Relaxed structures from a DFT study of Mn at the Σ5 (210)[001] symmetric tilt grain boundary in fcc Cu

They can include metastable forms and reference structures, such as a clean host or a free molecule. Learned potentials proposed many of the starting structures, and made any amorphous part.

A slab (Cu179Mn, net moment 4.6 μB), relaxed in r2SCAN with the first 30 atoms held:
180
Lattice="10.727 0 0 3.5757 7.9954 0 0 0 36.25" pbc="T T F"
Cu 2.678 0.809 16.051
Cu 6.254 0.809 16.051
Cu 9.829 0.809 16.051
Cu 4.466 4.806 16.051
Cu 8.042 4.806 16.051
Cu 11.617 4.806 16.051
Cu 4.466 2.399 16.594
Cu 8.042 2.399 16.594
Cu 11.617 2.399 16.594
Cu 6.254 6.396 16.594
Cu 9.829 6.396 16.594
Cu 13.405 6.396 16.594
Cu 2.678 3.949 17.728
Cu 6.254 3.949 17.728
Cu 9.829 3.949 17.728
Cu 4.466 7.947 17.728
Cu 8.042 7.947 17.728
Cu 11.617 7.947 17.728
Cu 4.466 2.401 18.861
Cu 8.042 2.401 18.861
Cu 11.617 2.401 18.861
Cu 6.254 6.399 18.861
Cu 9.829 6.399 18.861
Cu 13.405 6.399 18.861
Cu 2.678 0.811 19.405
Cu 6.254 0.811 19.405
Cu 9.829 0.811 19.405
Cu 4.466 4.809 19.405
Cu 8.042 4.809 19.405
Cu 11.617 4.809 19.405
Cu 0.971 1.53 6.455
Cu 7.968 1.534 6.459
Cu 4.451 1.642 6.491
Cu 2.686 5.621 6.491
Cu 6.253 5.606 6.486
Cu 9.813 5.772 6.477
Mn 9.83 3.236 6.943
Cu 2.649 3.209 7.153
Cu 6.275 3.195 7.154
Cu 4.481 7.173 7.175
Cu 7.991 7.227 7.171
Cu 11.644 7.198 7.184
Cu 6.225 0.771 7.926
Cu 9.843 0.782 7.867
Cu 4.467 4.765 7.908
Cu 8.038 4.818 7.913
Cu 11.612 4.82 7.911
Cu 2.686 0.795 7.955
Cu 8.049 2.417 8.737
Cu 11.606 2.425 8.74
Cu 4.465 2.424 8.77
Cu 6.242 6.416 8.78
Cu 9.821 6.427 8.786
Cu 13.42 6.418 8.779
Cu 9.826 4.01 9.536
Cu 0.886 0.024 9.565
Cu 4.459 0.014 9.581
Cu 8.047 0.02 9.559
Cu 2.671 4.01 9.556
Cu 6.26 4.007 9.555
Cu 6.257 1.604 10.35
Cu 9.829 1.607 10.33
Cu 2.673 1.611 10.36
Cu 4.466 5.597 10.352
Cu 8.04 5.601 10.356
Cu 11.616 5.606 10.35
Cu 8.046 3.202 11.149
Cu 4.466 3.204 11.158
Cu 11.611 3.205 11.15
Cu 6.248 7.203 11.166
Cu 9.832 7.206 11.168
Cu 13.407 7.202 11.162
Cu 2.675 4.805 11.949
Cu 9.829 4.807 11.948
Cu 0.885 0.812 11.954
Cu 4.465 0.812 11.959
Cu 8.046 0.81 11.95
Cu 6.255 4.805 11.95
Cu 9.828 2.414 12.749
Cu 2.674 2.417 12.757
Cu 6.256 2.415 12.753
Cu 4.464 6.411 12.758
Cu 8.041 6.414 12.758
Cu 11.617 6.412 12.757
Cu 2.675 0.017 13.568
Cu 6.255 0.018 13.568
Cu 9.828 0.016 13.567
Cu 4.466 4.013 13.563
Cu 8.042 4.013 13.561
Cu 11.615 4.013 13.562
Cu 0.888 1.602 14.328
Cu 4.466 1.603 14.327
Cu 8.042 1.601 14.326
Cu 2.677 5.597 14.326
Cu 6.254 5.597 14.326
Cu 9.828 5.598 14.326
Cu 2.678 3.24 15.161
Cu 6.255 3.24 15.161
Cu 9.829 3.24 15.159
Cu 4.466 7.237 15.163
Cu 8.042 7.238 15.162
Cu 11.618 7.237 15.162
Cu 2.678 3.24 20.294
Cu 6.254 3.24 20.294
Cu 9.829 3.24 20.294
Cu 4.466 7.238 20.294
Cu 8.041 7.238 20.294
Cu 11.617 7.238 20.294
Cu 0.889 1.601 21.133
Cu 4.465 1.602 21.133
Cu 8.041 1.601 21.133
Cu 2.677 5.599 21.133
Cu 6.253 5.599 21.133
Cu 9.829 5.599 21.133
Cu 2.677 0.018 21.886
Cu 6.252 0.018 21.886
Cu 9.828 0.017 21.885
Cu 4.464 4.015 21.885
Cu 8.04 4.015 21.886
Cu 11.616 4.015 21.885
Cu 2.676 2.417 22.703
Cu 6.251 2.417 22.703
Cu 9.827 2.417 22.703
Cu 4.464 6.414 22.703
Cu 8.039 6.415 22.703
Cu 11.615 6.415 22.703
Cu 0.887 0.809 23.507
Cu 4.463 0.809 23.508
Cu 8.039 0.809 23.508
Cu 2.675 4.807 23.507
Cu 6.251 4.807 23.507
Cu 9.827 4.807 23.508
Cu 4.463 3.21 24.292
Cu 8.039 3.21 24.292
Cu 11.615 3.21 24.292
Cu 6.251 7.208 24.292
Cu 9.827 7.208 24.292
Cu 13.403 7.207 24.292
Cu 2.675 1.606 25.103
Cu 6.251 1.606 25.103
Cu 9.826 1.606 25.103
Cu 4.463 5.604 25.103
Cu 8.039 5.604 25.103
Cu 11.614 5.604 25.103
Cu 0.886 0.003 25.905
Cu 4.462 0.003 25.905
Cu 8.038 0.003 25.905
Cu 2.674 4.001 25.905
Cu 6.25 4.001 25.905
Cu 9.826 4.001 25.905
Cu 4.461 2.416 26.695
Cu 8.037 2.416 26.695
Cu 11.613 2.416 26.695
Cu 6.249 6.414 26.694
Cu 9.825 6.414 26.695
Cu 13.4 6.413 26.695
Cu 2.673 0.82 27.49
Cu 6.249 0.82 27.49
Cu 9.824 0.82 27.49
Cu 4.461 4.818 27.49
Cu 8.037 4.818 27.49
Cu 11.612 4.818 27.49
Cu 2.673 3.185 28.345
Cu 6.248 3.185 28.345
Cu 9.824 3.185 28.345
Cu 4.46 7.183 28.345
Cu 8.036 7.183 28.345
Cu 11.612 7.183 28.345
Cu 0.885 1.604 29.09
Cu 4.46 1.604 29.09
Cu 8.036 1.604 29.09
Cu 2.673 5.602 29.09
Cu 6.248 5.602 29.09
Cu 9.824 5.602 29.09
Cu 2.673 0.023 29.768
Cu 6.248 0.023 29.768
Cu 9.824 0.023 29.768
Cu 4.46 4.021 29.768
Cu 8.037 4.02 29.768
Cu 11.612 4.021 29.768

A slab (Cu179Mn, net moment 4.7 μB), relaxed in r2SCAN with the first 30 atoms held:
180
Lattice="10.727 0 0 3.5757 7.9954 0 0 0 36.25" pbc="T T F"
Cu 2.678 0.809 16.051
Cu 6.254 0.809 16.051
Cu 9.829 0.809 16.051
Cu 4.466 4.806 16.051
Cu 8.042 4.806 16.051
Cu 11.617 4.806 16.051
Cu 4.466 2.399 16.594
Cu 8.042 2.399 16.594
Cu 11.617 2.399 16.594
Cu 6.254 6.396 16.594
Cu 9.829 6.396 16.594
Cu 13.405 6.396 16.594
Cu 2.678 3.949 17.728
Cu 6.254 3.949 17.728
Cu 9.829 3.949 17.728
Cu 4.466 7.947 17.728
Cu 8.042 7.947 17.728
Cu 11.617 7.947 17.728
Cu 4.466 2.401 18.861
Cu 8.042 2.401 18.861
Cu 11.617 2.401 18.861
Cu 6.254 6.399 18.861
Cu 9.829 6.399 18.861
Cu 13.405 6.399 18.861
Cu 2.678 0.811 19.405
Cu 6.254 0.811 19.405
Cu 9.829 0.811 19.405
Cu 4.466 4.809 19.405
Cu 8.042 4.809 19.405
Cu 11.617 4.809 19.405
Cu 0.888 1.621 6.489
Cu 4.463 1.621 6.489
Cu 8.039 1.621 6.489
Cu 2.676 5.619 6.489
Cu 6.251 5.619 6.489
Cu 9.826 5.619 6.49
Cu 2.675 3.203 7.162
Cu 6.251 3.203 7.163
Cu 9.827 3.202 7.163
Cu 4.463 7.2 7.162
Cu 8.039 7.2 7.163
Cu 11.614 7.2 7.163
Cu 2.675 0.787 7.911
Cu 6.251 0.787 7.911
Cu 9.827 0.787 7.911
Cu 4.463 4.785 7.911
Cu 8.039 4.785 7.912
Cu 11.615 4.785 7.912
Cu 4.463 2.421 8.766
Cu 8.039 2.421 8.766
Cu 11.615 2.421 8.766
Cu 6.251 6.419 8.767
Cu 9.827 6.419 8.767
Cu 13.403 6.419 8.766
Cu 0.888 0.017 9.559
Cu 4.464 0.017 9.559
Cu 8.04 0.017 9.559
Cu 2.676 4.014 9.559
Cu 6.252 4.014 9.559
Cu 9.827 4.014 9.559
Cu 2.677 1.606 10.349
Cu 6.252 1.606 10.35
Cu 9.828 1.606 10.349
Cu 4.465 5.604 10.35
Cu 8.04 5.604 10.35
Cu 11.616 5.604 10.35
Cu 4.465 3.205 11.157
Cu 8.041 3.205 11.157
Cu 11.617 3.206 11.157
Cu 6.253 7.203 11.158
Cu 9.829 7.203 11.157
Cu 13.404 7.203 11.157
Cu 0.889 0.811 11.952
Cu 4.465 0.811 11.952
Cu 8.041 0.811 11.952
Cu 2.677 4.809 11.952
Cu 6.253 4.809 11.952
Cu 9.828 4.809 11.952
Cu 2.677 2.416 12.756
Cu 6.253 2.416 12.756
Cu 9.828 2.416 12.756
Cu 4.465 6.414 12.756
Cu 8.04 6.414 12.756
Cu 11.616 6.414 12.757
Cu 2.677 0.017 13.565
Cu 6.253 0.017 13.564
Cu 9.829 0.017 13.564
Cu 4.465 4.015 13.564
Cu 8.041 4.015 13.564
Cu 11.616 4.015 13.564
Cu 0.889 1.602 14.327
Cu 4.465 1.602 14.327
Cu 8.041 1.602 14.327
Cu 2.677 5.599 14.327
Cu 6.253 5.599 14.327
Cu 9.829 5.599 14.326
Cu 2.678 3.241 15.161
Cu 6.254 3.241 15.162
Cu 9.829 3.241 15.161
Cu 4.466 7.238 15.162
Cu 8.042 7.238 15.162
Cu 11.617 7.238 15.162
Cu 2.678 3.241 20.291
Cu 6.254 3.24 20.293
Cu 9.83 3.24 20.293
Cu 4.466 7.238 20.293
Cu 8.042 7.238 20.293
Cu 11.617 7.238 20.294
Cu 0.89 1.6 21.134
Cu 4.466 1.601 21.134
Cu 8.041 1.601 21.133
Cu 2.677 5.599 21.133
Cu 6.253 5.599 21.133
Cu 9.83 5.599 21.133
Cu 2.677 0.017 21.885
Cu 6.252 0.017 21.886
Cu 9.829 0.017 21.886
Cu 4.464 4.015 21.886
Cu 8.04 4.016 21.885
Cu 11.617 4.015 21.885
Cu 2.677 2.417 22.698
Cu 6.251 2.417 22.702
Cu 9.828 2.417 22.701
Cu 4.464 6.414 22.701
Cu 8.039 6.414 22.701
Cu 11.616 6.415 22.704
Cu 0.889 0.808 23.511
Cu 4.463 0.808 23.511
Cu 8.039 0.809 23.506
Cu 2.677 4.806 23.508
Cu 6.25 4.807 23.507
Cu 9.828 4.807 23.506
Cu 4.462 3.209 24.293
Cu 8.039 3.211 24.289
Cu 11.617 3.209 24.29
Cu 6.25 7.207 24.293
Cu 9.826 7.207 24.293
Cu 13.405 7.207 24.293
Cu 2.675 1.605 25.101
Cu 6.251 1.607 25.1
Cu 9.827 1.607 25.099
Cu 4.462 5.605 25.104
Cu 8.038 5.607 25.1
Cu 11.617 5.602 25.102
Cu 0.887 0.005 25.913
Cu 4.461 0.005 25.914
Cu 8.041 0.001 25.901
Cu 2.673 3.998 25.91
Cu 6.25 4.004 25.903
Cu 9.829 4.002 25.9
Cu 4.461 2.414 26.691
Cu 8.04 2.417 26.688
Cu 11.613 2.416 26.691
Cu 6.246 6.419 26.697
Cu 9.832 6.412 26.692
Cu 13.398 6.41 26.696
Cu 2.671 0.816 27.513
Cu 6.261 0.814 27.481
Cu 9.816 0.818 27.484
Cu 4.455 4.813 27.487
Cu 8.042 4.828 27.48
Cu 11.615 4.817 27.495
Cu 6.266 3.187 28.326
Cu 9.809 3.2 28.332
Cu 2.673 3.172 28.367
Cu 4.467 7.182 28.355
Cu 8.03 7.189 28.354
Cu 11.615 7.183 28.353
Cu 0.849 1.621 29.077
Cu 4.494 1.621 29.076
Cu 8.041 1.605 29.093
Cu 2.676 5.596 29.096
Cu 6.25 5.591 29.076
Cu 9.821 5.609 29.093
Cu 6.239 0.03 29.771
Cu 9.837 0.021 29.773
Cu 4.48 4.019 29.768
Cu 8.032 4.029 29.767
Cu 11.598 4.02 29.771
Mn 2.671 0.049 29.996

A slab (Cu180Mn, net moment 4.7 μB), relaxed in r2SCAN with the first 30 atoms held:
181
Lattice="10.727 0 0 3.5757 7.9954 0 0 0 36.25" pbc="T T F"
Cu 2.678 0.809 16.051
Cu 6.254 0.809 16.051
Cu 9.829 0.809 16.051
Cu 4.466 4.806 16.051
Cu 8.042 4.806 16.051
Cu 11.617 4.806 16.051
Cu 4.466 2.399 16.594
Cu 8.042 2.399 16.594
Cu 11.617 2.399 16.594
Cu 6.254 6.396 16.594
Cu 9.829 6.396 16.594
Cu 13.405 6.396 16.594
Cu 2.678 3.949 17.728
Cu 6.254 3.949 17.728
Cu 9.829 3.949 17.728
Cu 4.466 7.947 17.728
Cu 8.042 7.947 17.728
Cu 11.617 7.947 17.728
Cu 4.466 2.401 18.861
Cu 8.042 2.401 18.861
Cu 11.617 2.401 18.861
Cu 6.254 6.399 18.861
Cu 9.829 6.399 18.861
Cu 13.405 6.399 18.861
Cu 2.678 0.811 19.405
Cu 6.254 0.811 19.405
Cu 9.829 0.811 19.405
Cu 4.466 4.809 19.405
Cu 8.042 4.809 19.405
Cu 11.617 4.809 19.405
Cu 0.888 1.621 6.49
Cu 4.464 1.622 6.488
Cu 8.039 1.621 6.488
Cu 2.676 5.619 6.49
Cu 6.252 5.619 6.488
Cu 9.827 5.619 6.489
Cu 2.676 3.203 7.162
Cu 6.251 3.203 7.162
Cu 9.826 3.203 7.163
Cu 4.463 7.2 7.162
Cu 8.039 7.201 7.162
Cu 11.614 7.201 7.163
Cu 2.676 0.787 7.911
Cu 6.251 0.787 7.91
Cu 9.826 0.787 7.911
Cu 4.464 4.785 7.911
Cu 8.039 4.785 7.911
Cu 11.615 4.785 7.912
Cu 4.464 2.421 8.766
Cu 8.039 2.421 8.766
Cu 11.615 2.421 8.766
Cu 6.252 6.419 8.765
Cu 9.827 6.419 8.767
Cu 13.403 6.419 8.766
Cu 0.888 0.017 9.559
Cu 4.464 0.017 9.559
Cu 8.039 0.017 9.56
Cu 2.677 4.015 9.559
Cu 6.252 4.014 9.559
Cu 9.827 4.014 9.559
Cu 2.678 1.606 10.349
Cu 6.253 1.606 10.349
Cu 9.828 1.606 10.349
Cu 4.465 5.604 10.349
Cu 8.04 5.604 10.349
Cu 11.616 5.604 10.35
Cu 4.465 3.206 11.157
Cu 8.041 3.206 11.157
Cu 11.617 3.205 11.157
Cu 6.253 7.203 11.156
Cu 9.829 7.203 11.158
Cu 13.405 7.203 11.157
Cu 0.889 0.811 11.951
Cu 4.465 0.811 11.952
Cu 8.04 0.811 11.952
Cu 2.678 4.809 11.952
Cu 6.253 4.809 11.952
Cu 9.828 4.809 11.952
Cu 2.678 2.417 12.756
Cu 6.253 2.416 12.755
Cu 9.828 2.416 12.756
Cu 4.465 6.414 12.756
Cu 8.04 6.414 12.756
Cu 11.616 6.414 12.756
Cu 2.677 0.017 13.564
Cu 6.253 0.017 13.564
Cu 9.829 0.017 13.564
Cu 4.465 4.015 13.564
Cu 8.041 4.015 13.564
Cu 11.616 4.015 13.563
Cu 0.89 1.602 14.326
Cu 4.466 1.602 14.327
Cu 8.04 1.602 14.327
Cu 2.678 5.599 14.327
Cu 6.253 5.599 14.327
Cu 9.829 5.599 14.327
Cu 2.678 3.241 15.162
Cu 6.254 3.241 15.161
Cu 9.83 3.24 15.161
Cu 4.466 7.239 15.162
Cu 8.041 7.239 15.162
Cu 11.617 7.238 15.162
Cu 2.678 3.241 20.293
Cu 6.254 3.243 20.289
Cu 9.829 3.241 20.293
Cu 4.466 7.24 20.293
Cu 8.041 7.24 20.292
Cu 11.617 7.24 20.293
Cu 0.89 1.602 21.134
Cu 4.466 1.602 21.135
Cu 8.041 1.602 21.135
Cu 2.678 5.6 21.132
Cu 6.254 5.6 21.132
Cu 9.829 5.6 21.132
Cu 2.677 0.019 21.888
Cu 6.253 0.02 21.887
Cu 9.828 0.02 21.886
Cu 4.465 4.017 21.887
Cu 8.041 4.016 21.887
Cu 11.616 4.016 21.885
Cu 2.676 2.418 22.702
Cu 6.252 2.419 22.696
Cu 9.828 2.418 22.704
Cu 4.465 6.418 22.699
Cu 8.041 6.418 22.698
Cu 11.614 6.417 22.7
Cu 0.889 0.811 23.512
Cu 4.463 0.81 23.514
Cu 8.04 0.813 23.513
Cu 2.674 4.81 23.505
Cu 6.253 4.81 23.504
Cu 9.828 4.811 23.507
Cu 4.463 3.211 24.292
Cu 8.04 3.211 24.295
Cu 11.616 3.212 24.291
Cu 6.252 7.207 24.294
Cu 9.827 7.213 24.294
Cu 13.403 7.211 24.291
Cu 2.676 1.607 25.106
Cu 6.25 1.61 25.1
Cu 9.829 1.609 25.107
Cu 4.462 5.609 25.094
Cu 8.041 5.611 25.097
Cu 11.615 5.612 25.099
Cu 0.891 0.004 25.912
Cu 4.461 0.005 25.915
Cu 8.039 0.011 25.91
Cu 2.676 4.005 25.897
Cu 6.247 4.01 25.892
Cu 9.83 4.007 25.902
Cu 4.458 2.415 26.701
Cu 8.039 2.413 26.701
Cu 11.618 2.414 26.692
Cu 6.247 6.411 26.702
Cu 9.828 6.426 26.695
Cu 13.404 6.42 26.688
Cu 2.679 0.82 27.5
Cu 6.246 0.813 27.511
Cu 9.825 0.819 27.496
Cu 4.448 4.834 27.486
Cu 8.044 4.827 27.477
Cu 11.621 4.827 27.477
Cu 2.663 3.201 28.333
Cu 6.248 3.239 28.261
Cu 9.838 3.187 28.325
Cu 4.463 7.187 28.359
Cu 8.046 7.185 28.361
Cu 11.603 7.199 28.352
Cu 0.89 1.606 29.093
Cu 4.433 1.621 29.134
Cu 8.063 1.622 29.134
Cu 2.665 5.615 29.09
Cu 6.253 5.607 29.115
Cu 9.832 5.588 29.065
Cu 2.681 0.022 29.786
Cu 9.82 0.024 29.782
Cu 4.439 4.033 29.787
Cu 8.064 4.033 29.786
Cu 11.609 4.032 29.765
Mn 9.822 7.991 30.047
Cu 6.25 2.54 30.523

A slab (Cu180Mn, net moment 4.7 μB), relaxed in r2SCAN with the first 30 atoms held:
181
Lattice="10.727 0 0 3.5757 7.9954 0 0 0 36.25" pbc="T T F"
Cu 2.678 0.809 16.051
Cu 6.254 0.809 16.051
Cu 9.829 0.809 16.051
Cu 4.466 4.806 16.051
Cu 8.042 4.806 16.051
Cu 11.617 4.806 16.051
Cu 4.466 2.399 16.594
Cu 8.042 2.399 16.594
Cu 11.617 2.399 16.594
Cu 6.254 6.396 16.594
Cu 9.829 6.396 16.594
Cu 13.405 6.396 16.594
Cu 2.678 3.949 17.728
Cu 6.254 3.949 17.728
Cu 9.829 3.949 17.728
Cu 4.466 7.947 17.728
Cu 8.042 7.947 17.728
Cu 11.617 7.947 17.728
Cu 4.466 2.401 18.861
Cu 8.042 2.401 18.861
Cu 11.617 2.401 18.861
Cu 6.254 6.399 18.861
Cu 9.829 6.399 18.861
Cu 13.405 6.399 18.861
Cu 2.678 0.811 19.405
Cu 6.254 0.811 19.405
Cu 9.829 0.811 19.405
Cu 4.466 4.809 19.405
Cu 8.042 4.809 19.405
Cu 11.617 4.809 19.405
Cu 0.888 1.621 6.489
Cu 4.463 1.621 6.491
Cu 8.04 1.621 6.489
Cu 2.676 5.618 6.49
Cu 6.251 5.618 6.49
Cu 9.827 5.618 6.488
Cu 2.675 3.202 7.163
Cu 6.252 3.202 7.163
Cu 9.827 3.202 7.163
Cu 4.463 7.2 7.164
Cu 8.039 7.2 7.163
Cu 11.615 7.2 7.163
Cu 2.675 0.787 7.912
Cu 6.252 0.787 7.912
Cu 9.827 0.787 7.911
Cu 4.463 4.784 7.913
Cu 8.04 4.784 7.911
Cu 11.614 4.784 7.912
Cu 4.464 2.421 8.767
Cu 8.04 2.421 8.767
Cu 11.615 2.421 8.767
Cu 6.252 6.418 8.767
Cu 9.827 6.418 8.765
Cu 13.403 6.418 8.767
Cu 0.888 0.016 9.56
Cu 4.464 0.016 9.559
Cu 8.04 0.016 9.56
Cu 2.676 4.014 9.56
Cu 6.253 4.014 9.56
Cu 9.828 4.014 9.56
Cu 6.253 1.606 10.35
Cu 9.828 1.605 10.349
Cu 8.041 5.603 10.349
Cu 11.616 5.603 10.35
Cu 2.677 1.606 10.35
Cu 4.465 5.603 10.351
Cu 4.465 3.205 11.157
Cu 8.041 3.205 11.158
Cu 11.616 3.205 11.158
Cu 6.253 7.203 11.157
Cu 9.829 7.203 11.157
Cu 13.404 7.203 11.158
Cu 0.889 0.811 11.953
Cu 4.465 0.811 11.951
Cu 8.041 0.81 11.952
Cu 2.677 4.808 11.952
Cu 6.253 4.809 11.952
Cu 9.828 4.808 11.953
Cu 2.677 2.416 12.756
Cu 6.253 2.416 12.756
Cu 9.828 2.416 12.755
Cu 4.465 6.414 12.757
Cu 8.041 6.414 12.756
Cu 11.616 6.414 12.756
Cu 2.677 0.017 13.564
Cu 6.253 0.017 13.563
Cu 9.828 0.017 13.564
Cu 4.465 4.014 13.563
Cu 8.041 4.014 13.564
Cu 11.616 4.014 13.564
Cu 0.889 1.601 14.327
Cu 4.465 1.602 14.326
Cu 8.041 1.601 14.327
Cu 2.677 5.599 14.327
Cu 6.253 5.599 14.327
Cu 9.829 5.599 14.328
Cu 2.678 3.24 15.162
Cu 6.254 3.241 15.162
Cu 9.83 3.24 15.16
Cu 4.466 7.238 15.163
Cu 8.042 7.239 15.162
Cu 11.617 7.238 15.162
Cu 2.678 3.241 20.293
Cu 6.254 3.242 20.293
Cu 9.829 3.243 20.289
Cu 4.466 7.24 20.294
Cu 8.042 7.24 20.293
Cu 11.617 7.239 20.293
Cu 0.89 1.602 21.134
Cu 4.466 1.603 21.134
Cu 8.041 1.602 21.134
Cu 2.677 5.6 21.131
Cu 6.253 5.601 21.133
Cu 9.83 5.6 21.133
Cu 2.678 0.02 21.886
Cu 6.253 0.019 21.889
Cu 9.828 0.019 21.889
Cu 4.464 4.017 21.885
Cu 8.041 4.017 21.888
Cu 11.616 4.016 21.888
Cu 2.676 2.418 22.703
Cu 6.253 2.42 22.702
Cu 9.827 2.419 22.696
Cu 4.462 6.418 22.7
Cu 8.041 6.418 22.7
Cu 11.616 6.418 22.7
Cu 0.888 0.812 23.51
Cu 4.465 0.812 23.512
Cu 8.038 0.811 23.512
Cu 2.676 4.811 23.506
Cu 6.25 4.811 23.506
Cu 9.829 4.81 23.506
Cu 4.464 3.213 24.289
Cu 8.039 3.212 24.296
Cu 11.616 3.212 24.296
Cu 6.252 7.21 24.289
Cu 9.829 7.207 24.297
Cu 13.401 7.212 24.298
Cu 2.676 1.61 25.105
Cu 6.253 1.61 25.106
Cu 9.826 1.612 25.097
Cu 4.462 5.613 25.1
Cu 8.04 5.609 25.095
Cu 11.616 5.611 25.099
Cu 0.889 0.012 25.907
Cu 4.466 0.001 25.906
Cu 8.034 0.006 25.914
Cu 2.678 4.009 25.9
Cu 6.248 4.008 25.898
Cu 9.827 4.01 25.899
Cu 4.464 2.416 26.687
Cu 8.033 2.418 26.705
Cu 11.617 2.419 26.706
Cu 6.25 6.42 26.691
Cu 9.825 6.408 26.712
Cu 13.403 6.427 26.702
Cu 2.681 0.822 27.491
Cu 6.248 0.816 27.494
Cu 9.821 0.827 27.483
Cu 4.462 4.828 27.485
Cu 8.027 4.83 27.481
Cu 11.624 4.832 27.483
Cu 2.688 3.193 28.328
Cu 6.235 3.192 28.329
Cu 9.825 3.226 28.298
Cu 4.463 7.204 28.343
Cu 8.039 7.177 28.355
Cu 11.61 7.181 28.362
Cu 0.919 1.608 29.135
Cu 4.463 1.605 29.088
Cu 8.004 1.602 29.134
Cu 2.688 5.617 29.084
Cu 6.237 5.614 29.086
Cu 9.824 5.591 29.137
Cu 2.686 0.021 29.781
Cu 6.237 0.017 29.785
Cu 9.826 0.04 29.796
Cu 4.461 4.026 29.767
Cu 7.999 4.021 29.778
Cu 11.65 4.026 29.779
Mn 9.825 2.462 30.724
